Relaxed crystal structures

Ni5In2Si4O16 (C2/m), relaxed in r2SCAN+U:
{"group": "C2/m", "cell": {"a": 9.706, "b": 5.915, "c": 10.101, "beta": 109.93}, "sites": [["In", "4e", 0.25, 0.25, 0], ["Ni", "4i", 0.2374, 0, 0.2532], ["Ni", "2d", 0, 0.5, 0.5], ["Ni", "4f", 0.25, 0.25, 0.5], ["Si", "4i", 0.5699, 0, 0.1976], ["Si", "4i", 0.0661, 0, 0.6817], ["O", "4i", 0.384, 0, 0.1382], ["O", "4i", 0.8844, 0, 0.622], ["O", "4i", 0.1236, 0, 0.8552], ["O", "4i", 0.6225, 0, 0.3714], ["O", "8j", 0.123, 0.2715, 0.1385], ["O", "8j", 0.6227, 0.2638, 0.6264]]}

Ni5In2Si6O20 (P-1), relaxed in r2SCAN+U:
{"group": "P-1", "cell": {"a": 10.164, "b": 7.826, "c": 9.218, "alpha": 93.71, "beta": 101.08, "gamma": 70.96}, "sites": [["Ni", "2i", 0.0122, 0.4184, 0.2449], ["Ni", "2i", 0.3314, 0.1819, 0.2515], ["Ni", "2i", 0.6257, -0.0214, 0.2529], ["Ni", "2i", 0.529, 0.4147, 0.2564], ["Ni", "2i", 0.1338, -0.0074, 0.2478], ["In", "2i", 0.2197, 0.622, 0.2511], ["In", "2i", 0.8259, 0.1942, 0.2476], ["Si", "2i", 0.4486, 0.7995, 0.4424], ["Si", "2i", 0.7502, 0.6013, 0.4459], ["Si", "2i", 0.944, 0.8115, 0.4403], ["Si", "2i", 0.3998, 0.814, 0.061], ["Si", "2i", 0.6983, 0.6026, 0.0527], ["Si", "2i", 0.9026, 0.7964, 0.0566], ["O", "2i", 0.6082, 0.7802, 0.3966], ["O", "2i", 0.8891, 0.6297, 0.3915], ["O", "2i", 0.2115, 0.3994, 0.3732], ["O", "2i", 0.5207, 0.201, 0.3755], ["O", "2i", 0.8113, 0.9818, 0.3722], ["O", "2i", 0.0871, 0.804, 0.3859], ["O", "2i", 0.418, 0.616, 0.3753], ["O", "2i", 0.7173, 0.4242, 0.3738], ["O", "2i", 0.0239, 0.1985, 0.376], ["O", "2i", 0.3266, 0.9788, 0.374], ["O", "2i", 0.2608, 0.802, 0.1149], ["O", "2i", 0.5458, 0.6315, 0.108], ["O", "2i", 0.8203, 0.4256, 0.1251], ["O", "2i", 0.1284, 0.2057, 0.1253], ["O", "2i", 0.443, 0.9858, 0.1294], ["O", "2i", 0.7521, 0.7808, 0.1023], ["O", "2i", 0.0251, 0.6149, 0.1253], ["O", "2i", 0.3392, 0.3993, 0.1283], ["O", "2i", 0.6275, 0.1937, 0.1228], ["O", "2i", 0.9397, 0.9743, 0.1243]]}

Ni5In2Si6O20 (P-1), relaxed in r2SCAN+U:
{"group": "P-1", "cell": {"a": 13.471, "b": 11.78, "c": 7.612, "alpha": 79.78, "beta": 36.85, "gamma": 71.46}, "sites": [["Ni", "2i", 0.108, 0.0215, 0.0051], ["Ni", "2i", 0.3046, 0.063, 0.011], ["Ni", "2i", 0.0894, 0.2858, 0.0055], ["Ni", "2i", 0.5135, 0.3649, -0.0094], ["Ni", "2i", 0.6991, 0.4216, 0.0041], ["In", "2i", 0.8836, 0.236, 0.0015], ["In", "2i", 0.2995, 0.3255, -0.0041], ["Si", "2i", 0.1197, 0.8351, 0.3846], ["Si", "2i", 0.3136, 0.8884, 0.3926], ["Si", "2i", 0.3111, 0.1391, 0.3918], ["Si", "2i", 0.5231, 0.1818, 0.3778], ["Si", "2i", 0.7176, 0.4884, 0.3865], ["Si", "2i", 0.9219, 0.5368, 0.3809], ["O", "2i", 0.2354, 0.9203, 0.2932], ["O", "2i", 0.4113, 0.9903, 0.2861], ["O", "2i", 0.6466, 0.0443, 0.2374], ["O", "2i", 0.8531, 0.0885, 0.2458], ["O", "2i", 0.0528, 0.1444, 0.2509], ["O", "2i", 0.2669, 0.177, 0.2429], ["O", "2i", 0.4397, 0.2089, 0.2836], ["O", "2i", 0.6211, 0.2784, 0.271], ["O", "2i", 0.8434, 0.3499, 0.2499], ["O", "2i", 0.0411, 0.3976, 0.2465], ["O", "2i", 0.2541, 0.4418, 0.2509], ["O", "2i", 0.4506, 0.4927, 0.2489], ["O", "2i", 0.6634, 0.5298, 0.2517], ["O", "2i", 0.8348, 0.572, 0.2926], ["O", "2i", 0.0307, 0.6241, 0.2724], ["O", "2i", 0.2463, 0.6984, 0.2409], ["O", "2i", 0.4425, 0.7535, 0.2479], ["O", "2i", 0.649, 0.8001, 0.2547], ["O", "2i", 0.8542, 0.8391, 0.2469], ["O", "2i", 0.0614, 0.8868, 0.2578]]}

Ni7In2Si8O26 (P1), relaxed in r2SCAN+U:
{"group": "P1", "cell": {"a": 12.707, "b": 7.815, "c": 7.586, "alpha": 112.29, "beta": 52.51, "gamma": 77.65}, "sites": [["In", "1a", 0, 0, 0], ["In", "1a", 0.4709, 0.6677, -0.0001], ["Ni", "1a", 0.5356, 0.3125, 0.0002], ["Ni", "1a", 0.2361, 0.8246, 0.9896], ["Ni", "1a", 0.761, 0.1799, 0.014], ["Ni", "1a", 0.1567, 0.2477, 0.9889], ["Ni", "1a", 0.8449, 0.752, 0.0103], ["Ni", "1a", 0.381, 0.0929, 0.9955], ["Ni", "1a", 0.622, 0.9146, 0.0049], ["Si", "1a", 0.5179, 0.729, 0.3858], ["Si", "1a", 0.484, 0.2656, 0.6161], ["Si", "1a", 0.7451, 0.5863, 0.3949], ["Si", "1a", 0.2593, 0.414, 0.6015], ["Si", "1a", 0.8951, 0.8235, 0.3995], ["Si", "1a", 0.1046, 0.1817, 0.6048], ["Si", "1a", 0.1364, 0.6432, 0.3798], ["Si", "1a", 0.8648, 0.3545, 0.6209], ["O", "1a", 0.0257, 0.1636, 0.2534], ["O", "1a", 0.9747, 0.8359, 0.7471], ["O", "1a", 0.2552, 0.9965, 0.2449], ["O", "1a", 0.7448, 0.0068, 0.758], ["O", "1a", 0.4922, 0.8351, 0.2579], ["O", "1a", 0.5101, 0.171, 0.7505], ["O", "1a", 0.6864, 0.6922, 0.2938], ["O", "1a", 0.3153, 0.3067, 0.7061], ["O", "1a", 0.9058, 0.5827, 0.2888], ["O", "1a", 0.0969, 0.4188, 0.7105], ["O", "1a", 0.1719, 0.3948, 0.2403], ["O", "1a", 0.8266, 0.6049, 0.7618], ["O", "1a", 0.4105, 0.2286, 0.2436], ["O", "1a", 0.593, 0.772, 0.7545], ["O", "1a", 0.6439, 0.0791, 0.2527], ["O", "1a", 0.3582, 0.9198, 0.7492], ["O", "1a", 0.8772, 0.8968, 0.2432], ["O", "1a", 0.1251, 0.1022, 0.7546], ["O", "1a", 0.069, 0.758, 0.2883], ["O", "1a", 0.9325, 0.2437, 0.7137], ["O", "1a", 0.2969, 0.624, 0.273], ["O", "1a", 0.7071, 0.3629, 0.7271], ["O", "1a", 0.5583, 0.4767, 0.2442], ["O", "1a", 0.441, 0.5212, 0.7504], ["O", "1a", 0.7914, 0.3317, 0.2483], ["O", "1a", 0.2086, 0.6709, 0.7555]]}

Ni7In2Si8O26 (P1), relaxed in HSE06:
{"group": "P1", "cell": {"a": 12.712, "b": 7.829, "c": 7.58, "alpha": 112.44, "beta": 52.66, "gamma": 77.61}, "sites": [["In", "1a", 0, 0, 0], ["In", "1a", 0.4709, 0.6671, -0.0002], ["Ni", "1a", 0.5355, 0.3127, 0.0003], ["Ni", "1a", 0.2373, 0.8242, 0.9874], ["Ni", "1a", 0.7594, 0.1802, 0.0168], ["Ni", "1a", 0.1577, 0.2458, 0.9874], ["Ni", "1a", 0.8443, 0.7533, 0.0113], ["Ni", "1a", 0.3812, 0.0932, 0.9949], ["Ni", "1a", 0.6217, 0.9141, 0.0049], ["Si", "1a", 0.5182, 0.7283, 0.385], ["Si", "1a", 0.4836, 0.2658, 0.6167], ["Si", "1a", 0.7445, 0.5864, 0.3956], ["Si", "1a", 0.2599, 0.4137, 0.6008], ["Si", "1a", 0.8941, 0.8239, 0.4006], ["Si", "1a", 0.1055, 0.1813, 0.6037], ["Si", "1a", 0.1362, 0.6431, 0.3796], ["Si", "1a", 0.8651, 0.355, 0.621], ["O", "1a", 0.0256, 0.1638, 0.2529], ["O", "1a", 0.975, 0.8356, 0.7475], ["O", "1a", 0.2561, 0.9953, 0.2436], ["O", "1a", 0.7438, 0.0078, 0.7594], ["O", "1a", 0.4927, 0.8336, 0.2567], ["O", "1a", 0.5092, 0.1722, 0.7518], ["O", "1a", 0.6855, 0.6922, 0.2951], ["O", "1a", 0.3162, 0.3063, 0.7045], ["O", "1a", 0.9037, 0.5846, 0.2909], ["O", "1a", 0.0988, 0.417, 0.7084], ["O", "1a", 0.1728, 0.3941, 0.2381], ["O", "1a", 0.8258, 0.6059, 0.7639], ["O", "1a", 0.411, 0.2288, 0.2426], ["O", "1a", 0.5924, 0.7715, 0.7552], ["O", "1a", 0.6436, 0.0789, 0.253], ["O", "1a", 0.3585, 0.9194, 0.7486], ["O", "1a", 0.8777, 0.8962, 0.2424], ["O", "1a", 0.1245, 0.103, 0.7556], ["O", "1a", 0.0673, 0.7578, 0.2906], ["O", "1a", 0.9341, 0.2444, 0.7115], ["O", "1a", 0.2963, 0.6242, 0.2723], ["O", "1a", 0.7075, 0.3639, 0.7276], ["O", "1a", 0.5589, 0.4762, 0.2428], ["O", "1a", 0.4404, 0.5212, 0.7516], ["O", "1a", 0.7919, 0.3313, 0.2468], ["O", "1a", 0.2081, 0.6711, 0.7568]]}

Ni7In2Si8O26 (P1), relaxed in r2SCAN:
{"group": "P1", "cell": {"a": 12.698, "b": 7.792, "c": 7.574, "alpha": 112.19, "beta": 52.47, "gamma": 77.62}, "sites": [["In", "1a", 0, 0, 0], ["In", "1a", 0.4708, 0.6671, 0.0001], ["Ni", "1a", 0.5359, 0.313, -0.0001], ["Ni", "1a", 0.2358, 0.8254, 0.9904], ["Ni", "1a", 0.7613, 0.1792, 0.0139], ["Ni", "1a", 0.1568, 0.2469, 0.989], ["Ni", "1a", 0.8448, 0.7524, 0.0102], ["Ni", "1a", 0.3812, 0.0927, 0.9955], ["Ni", "1a", 0.6216, 0.9149, 0.0051], ["Si", "1a", 0.5181, 0.7287, 0.3857], ["Si", "1a", 0.4838, 0.2655, 0.6164], ["Si", "1a", 0.745, 0.5864, 0.3952], ["Si", "1a", 0.2596, 0.4141, 0.6014], ["Si", "1a", 0.8948, 0.8238, 0.4], ["Si", "1a", 0.1049, 0.1818, 0.6047], ["Si", "1a", 0.1362, 0.6425, 0.3797], ["Si", "1a", 0.865, 0.3548, 0.6212], ["O", "1a", 0.0261, 0.1641, 0.2533], ["O", "1a", 0.9743, 0.8352, 0.7475], ["O", "1a", 0.2553, 0.9965, 0.2444], ["O", "1a", 0.7442, 0.0077, 0.7593], ["O", "1a", 0.4921, 0.8354, 0.258], ["O", "1a", 0.5102, 0.1709, 0.7513], ["O", "1a", 0.6863, 0.6927, 0.2939], ["O", "1a", 0.3155, 0.3059, 0.7059], ["O", "1a", 0.9058, 0.5823, 0.2891], ["O", "1a", 0.0971, 0.4193, 0.7103], ["O", "1a", 0.1725, 0.3929, 0.2389], ["O", "1a", 0.8261, 0.6063, 0.763], ["O", "1a", 0.4109, 0.2287, 0.2426], ["O", "1a", 0.5928, 0.7725, 0.7551], ["O", "1a", 0.6441, 0.0785, 0.252], ["O", "1a", 0.3581, 0.9199, 0.75], ["O", "1a", 0.8766, 0.8972, 0.2436], ["O", "1a", 0.1257, 0.1018, 0.7544], ["O", "1a", 0.0689, 0.758, 0.2884], ["O", "1a", 0.9325, 0.2439, 0.7144], ["O", "1a", 0.2963, 0.6238, 0.2743], ["O", "1a", 0.7078, 0.362, 0.7261], ["O", "1a", 0.5588, 0.4755, 0.2435], ["O", "1a", 0.4406, 0.5217, 0.7505], ["O", "1a", 0.7908, 0.3316, 0.2487], ["O", "1a", 0.209, 0.6714, 0.7559]]}

Ni7In2Si8O26 (P-1), relaxed in r2SCAN+U:
{"group": "P-1", "cell": {"a": 12.774, "b": 7.842, "c": 5.614, "alpha": 54.42, "beta": 75.84, "gamma": 76.53}, "sites": [["Ni", "1a", 0, 0, 0], ["Ni", "2i", 0.2354, 0.8667, 0.0029], ["Ni", "2i", 0.4627, 0.7042, 0.0008], ["Ni", "2i", 0.6904, 0.5516, -0.0016], ["In", "2i", 0.9277, 0.3862, -0.0133], ["Si", "2i", 0.1357, 0.0678, 0.3779], ["Si", "2i", 0.3642, 0.9023, 0.3941], ["Si", "2i", 0.5913, 0.7484, 0.3914], ["Si", "2i", 0.8231, 0.6061, 0.3764], ["O", "2i", 0.1184, 0.9431, 0.2456], ["O", "2i", 0.3518, 0.7976, 0.231], ["O", "2i", 0.5786, 0.6434, 0.2287], ["O", "2i", 0.807, 0.4844, 0.2364], ["O", "2i", 0.0533, 0.2847, 0.2609], ["O", "2i", 0.2683, 0.1105, 0.2927], ["O", "2i", 0.4942, 0.9562, 0.2974], ["O", "2i", 0.7198, 0.8057, 0.2916], ["O", "2i", 0.9402, 0.6936, 0.261], ["O", "2i", 0.1971, 0.5465, 0.258], ["O", "2i", 0.4253, 0.3922, 0.2478], ["O", "2i", 0.6547, 0.2374, 0.2447], ["O", "2i", 0.8811, 0.0732, 0.2545]]}
